Relaxed structures from a DFT study of AlI3 adsorbed on Al/Ir-terminated IrAl(110)

They can include metastable forms and reference structures, such as a clean host or a free molecule. Learned potentials proposed many of the starting structures, and made any amorphous part.

A slab (Al33I3Ir32), relaxed in rev-vdW-DF2 with the first 32 atoms held:
68
Lattice="10.4141 0 0 -3.4714 9.8185 0 0 0 25" pbc="T T F"
Ir 0.868 1.227 6
Al 3.471 1.227 6
Ir 6.075 1.227 6
Al 8.678 1.227 6
Al 0 3.682 6
Ir 2.603 3.682 6
Al 5.207 3.682 6
Ir 7.81 3.682 6
Ir -0.868 6.136 6
Al 1.736 6.136 6
Ir 4.339 6.136 6
Al 6.943 6.136 6
Al -1.736 8.591 6
Ir 0.868 8.591 6
Al 3.471 8.591 6
Ir 6.075 8.591 6
Al 0 0 8.126
Ir 2.603 0 8.126
Al 5.207 0 8.126
Ir 7.81 0 8.126
Ir -0.868 2.455 8.126
Al 1.736 2.455 8.126
Ir 4.339 2.455 8.126
Al 6.943 2.455 8.126
Al -1.736 4.909 8.126
Ir 0.868 4.909 8.126
Al 3.471 4.909 8.126
Ir 6.075 4.909 8.126
Ir -2.603 7.364 8.126
Al 0 7.364 8.126
Ir 2.603 7.364 8.126
Al 5.207 7.364 8.126
Ir 0.898 1.205 10.218
Ir 6.074 1.237 10.194
Ir 2.573 3.7 10.223
Ir 7.812 3.679 10.192
Ir -0.853 6.113 10.211
Ir 4.308 6.164 10.207
Ir 0.87 8.595 10.209
Ir 6.074 8.594 10.201
Al 3.478 1.236 10.287
Al 8.682 1.226 10.263
Al -0.009 3.662 10.297
Al 5.205 3.701 10.266
Al 1.729 6.13 10.29
Al 6.924 6.127 10.258
Al -1.742 8.581 10.284
Al 3.486 8.616 10.273
Ir 2.562 0.022 12.349
Ir 7.824 0.033 12.285
Ir 9.513 2.418 12.28
Ir 4.355 2.499 12.27
Ir 6.07 4.92 12.284
Ir 7.772 7.314 12.261
Ir 2.59 7.387 12.339
Al 5.231 0.038 12.421
Ir 0.862 4.899 12.384
Al -0.035 7.369 12.364
Al 1.723 2.452 12.465
Al 3.51 4.948 12.502
Al 8.638 4.867 12.498
Al 6.918 9.793 12.52
Al 6.938 2.482 12.572
Al 5.178 7.361 12.555
Al 2.086 7.497 14.683
I -0.247 9.247 14.968
I 0.825 5.103 15.153
I 3.378 8.088 16.753

A slab (Al33I3Ir32), relaxed in rev-vdW-DF2 with the first 32 atoms held:
68
Lattice="10.4141 0 0 -3.4714 9.8185 0 0 0 25" pbc="T T F"
Ir 0.868 1.227 6
Al 3.471 1.227 6
Ir 6.075 1.227 6
Al 8.678 1.227 6
Al 0 3.682 6
Ir 2.603 3.682 6
Al 5.207 3.682 6
Ir 7.81 3.682 6
Ir -0.868 6.136 6
Al 1.736 6.136 6
Ir 4.339 6.136 6
Al 6.943 6.136 6
Al -1.736 8.591 6
Ir 0.868 8.591 6
Al 3.471 8.591 6
Ir 6.075 8.591 6
Al 0 0 8.126
Ir 2.603 0 8.126
Al 5.207 0 8.126
Ir 7.81 0 8.126
Ir -0.868 2.455 8.126
Al 1.736 2.455 8.126
Ir 4.339 2.455 8.126
Al 6.943 2.455 8.126
Al -1.736 4.909 8.126
Ir 0.868 4.909 8.126
Al 3.471 4.909 8.126
Ir 6.075 4.909 8.126
Ir -2.603 7.364 8.126
Al 0 7.364 8.126
Ir 2.603 7.364 8.126
Al 5.207 7.364 8.126
Ir 0.9 1.226 10.211
Ir 6.104 1.206 10.228
Ir 2.614 3.674 10.197
Ir 7.782 3.695 10.225
Ir 4.351 6.106 10.211
Ir -0.895 6.156 10.196
Ir 0.845 8.614 10.226
Ir 6.068 8.596 10.192
Al 3.486 1.234 10.306
Al 8.684 1.238 10.284
Al 0.005 3.701 10.259
Al 5.205 3.666 10.306
Al 1.719 6.126 10.259
Al 6.926 6.112 10.262
Al -1.719 8.615 10.262
Al 3.463 8.582 10.284
Al -0.011 0.046 12.337
Ir -0.84 2.501 12.263
Ir 4.339 2.454 12.312
Ir 0.868 4.91 12.287
Ir 2.569 7.321 12.263
Al 5.16 7.36 12.338
Ir 7.793 7.376 12.268
Ir 7.783 0.019 12.366
Ir 6.092 4.921 12.405
Ir -0.874 9.799 12.405
Al 1.746 2.492 12.521
Al 6.954 2.465 12.481
Al -1.69 4.942 12.501
Al 3.441 4.887 12.521
Al -0.016 7.31 12.501
Al 1.73 9.804 12.481
Al 7.288 7.734 14.551
I 5.013 9.34 15.027
I 6.245 5.279 15.234
I -1.152 9.527 15.234

A slab (Al33I3Ir32), relaxed in rev-vdW-DF2 with the first 32 atoms held:
68
Lattice="10.4141 0 0 -3.4714 9.8185 0 0 0 25" pbc="T T F"
Ir 0.868 1.227 6
Al 3.471 1.227 6
Ir 6.075 1.227 6
Al 8.678 1.227 6
Al 0 3.682 6
Ir 2.603 3.682 6
Al 5.207 3.682 6
Ir 7.81 3.682 6
Ir -0.868 6.136 6
Al 1.736 6.136 6
Ir 4.339 6.136 6
Al 6.943 6.136 6
Al -1.736 8.591 6
Ir 0.868 8.591 6
Al 3.471 8.591 6
Ir 6.075 8.591 6
Al 0 0 8.126
Ir 2.603 0 8.126
Al 5.207 0 8.126
Ir 7.81 0 8.126
Ir -0.868 2.455 8.126
Al 1.736 2.455 8.126
Ir 4.339 2.455 8.126
Al 6.943 2.455 8.126
Al -1.736 4.909 8.126
Ir 0.868 4.909 8.126
Al 3.471 4.909 8.126
Ir 6.075 4.909 8.126
Ir -2.603 7.364 8.126
Al 0 7.364 8.126
Ir 2.603 7.364 8.126
Al 5.207 7.364 8.126
Ir 0.855 1.236 10.194
Ir 6.104 1.215 10.219
Ir 2.578 3.698 10.216
Ir 7.815 3.679 10.201
Ir -0.847 6.113 10.219
Ir 4.315 6.154 10.196
Ir 0.876 8.585 10.197
Ir 6.051 8.609 10.217
Al 3.472 1.231 10.263
Al 8.68 1.234 10.295
Al -0.006 3.679 10.295
Al 5.208 3.688 10.267
Al 1.72 6.123 10.278
Al 6.938 6.134 10.267
Al -1.739 8.589 10.263
Al 3.479 8.61 10.278
Ir 2.584 0.014 12.266
Ir 4.32 2.477 12.263
Ir 9.538 2.46 12.296
Ir 6.068 4.914 12.278
Ir 2.585 7.377 12.306
Ir 7.783 7.375 12.263
Ir 7.767 0.017 12.386
Ir 0.838 4.944 12.386
Al 0.002 -0.001 12.47
Al 5.15 0.028 12.468
Al 1.737 2.453 12.47
Al 6.915 2.482 12.518
Al 3.502 4.931 12.484
Al 8.643 4.926 12.517
Al 5.197 7.328 12.484
Al -0.045 7.408 12.468
Al 2.312 7.57 14.67
I 1.392 4.893 15.121
I 4.528 9.33 15.121
I 0.631 8.759 16.162
